Relaxed surfaces of Mn3Ir (Pm-3m)

Miller indices refer to the conventional cell with roughly a = 3.8 Å. A slab's termination, or an adsorbate's site, needn't be the most stable one. Unless it was free, the lattice is the bulk crystal's, which may come from another functional.

A (111) slab with H added as an adsorbate (1 H, 4 Ir and 12 Mn atoms, net moment 12.6 μB), relaxed in RPBE with the first 8 atoms held:
17
Lattice="5.2754 0 0 2.6348 4.5703 0 0 0 20.7822" pbc="T T F"
Mn 2.836 0.104 5.729
Mn 1.507 2.405 5.729
Ir 0.191 0.111 5.949
Mn 4.143 2.394 5.919
Ir 2.661 1.538 8
Mn 6.613 3.821 8.007
Mn 5.323 1.555 8.076
Mn 4.005 3.835 8.076
Mn 3.892 0.731 10.203
Mn 2.577 3.007 10.203
Mn 1.289 0.745 10.255
Ir 5.233 3.023 10.318
Ir 7.749 4.477 12.294
Mn 3.823 2.209 12.387
Mn 6.436 2.179 12.531
Mn 5.103 4.488 12.531
H 2.487 1.437 13.513

A (111) slab with H added as an adsorbate (1 H, 4 Ir and 12 Mn atoms, net moment 13.1 μB), relaxed in RPBE with the first 8 atoms held:
17
Lattice="5.2754 0 0 2.6348 4.5703 0 0 0 20.7822" pbc="T T F"
Mn 2.836 0.104 5.729
Mn 1.507 2.405 5.729
Ir 0.191 0.111 5.949
Mn 4.143 2.394 5.919
Ir 2.661 1.538 8
Mn 6.613 3.821 8.007
Mn 5.323 1.555 8.076
Mn 4.005 3.835 8.076
Mn 3.899 0.732 10.21
Mn 2.582 3.013 10.21
Mn 1.287 0.744 10.282
Ir 5.238 3.026 10.266
Mn 3.766 2.176 12.358
Ir 7.742 4.473 12.372
Mn 6.391 2.152 12.544
Mn 5.056 4.462 12.544
H 6.608 3.818 13.554

A (111) slab with H added as an adsorbate (1 H, 4 Ir and 12 Mn atoms, net moment 12.7 μB), relaxed in RPBE with the first 8 atoms held:
17
Lattice="5.2754 0 0 2.6348 4.5703 0 0 0 20.7822" pbc="T T F"
Mn 2.836 0.104 5.729
Mn 1.507 2.405 5.729
Ir 0.191 0.111 5.949
Mn 4.143 2.394 5.919
Ir 2.661 1.538 8
Mn 6.613 3.821 8.007
Mn 5.323 1.555 8.076
Mn 4.005 3.835 8.076
Mn 3.897 0.732 10.213
Mn 2.58 3.01 10.213
Mn 1.284 0.742 10.28
Ir 5.243 3.029 10.279
Mn 3.797 2.194 12.36
Ir 7.726 4.464 12.374
Mn 6.448 2.196 12.539
Mn 5.123 4.489 12.539
H 0.965 0.557 13.545

A (111) slab with OH added as an adsorbate (1 H, 4 Ir, 12 Mn and 1 O atoms, net moment 12.6 μB), relaxed in RPBE with the first 8 atoms held:
18
Lattice="5.2754 0 0 2.6348 4.5703 0 0 0 20.7822" pbc="T T F"
Mn 2.836 0.104 5.729
Mn 1.507 2.405 5.729
Ir 0.191 0.111 5.949
Mn 4.143 2.394 5.919
Ir 2.661 1.538 8
Mn 6.613 3.821 8.007
Mn 5.323 1.555 8.076
Mn 4.005 3.835 8.076
Mn 1.293 0.747 10.242
Mn 3.887 0.731 10.196
Mn 2.574 3.002 10.196
Ir 5.23 3.022 10.335
Ir 7.764 4.486 12.252
Mn 3.851 2.225 12.431
Mn 6.428 2.202 12.538
Mn 5.118 4.469 12.539
O 2.551 1.475 13.851
H 2.623 1.517 14.816

A (111) slab with OH added as an adsorbate (1 H, 4 Ir, 12 Mn and 1 O atoms, net moment 12.5 μB), relaxed in RPBE with the first 8 atoms held:
18
Lattice="5.2754 0 0 2.6348 4.5703 0 0 0 20.7822" pbc="T T F"
Mn 2.836 0.104 5.729
Mn 1.507 2.405 5.729
Ir 0.191 0.111 5.949
Mn 4.143 2.394 5.919
Ir 2.661 1.538 8
Mn 6.613 3.821 8.007
Mn 5.323 1.555 8.076
Mn 4.005 3.835 8.076
Mn 3.891 0.739 10.209
Mn 2.583 3.002 10.209
Mn 1.315 0.76 10.265
Ir 5.241 3.028 10.267
Ir 7.767 4.488 12.243
Mn 3.803 2.197 12.423
Mn 6.482 2.209 12.557
Mn 5.151 4.512 12.557
O 5.065 2.926 13.905
H 4.924 2.845 14.861

A (111) slab (4 Ir and 12 Mn atoms, net moment 13 μB), relaxed in RPBE with the first 8 atoms held:
16
Lattice="5.2754 0 0 2.6348 4.5703 0 0 0 20.7822" pbc="T T F"
Mn 2.836 0.104 5.729
Mn 1.507 2.405 5.729
Ir 0.191 0.111 5.949
Mn 4.143 2.394 5.919
Ir 2.661 1.538 8
Mn 6.613 3.821 8.007
Mn 5.323 1.555 8.076
Mn 4.005 3.835 8.076
Mn 3.896 0.732 10.209
Mn 2.58 3.01 10.209
Mn 1.288 0.744 10.28
Ir 5.242 3.029 10.284
Ir 7.717 4.459 12.336
Mn 3.767 2.177 12.366
Mn 6.405 2.164 12.555
Mn 5.074 4.468 12.555
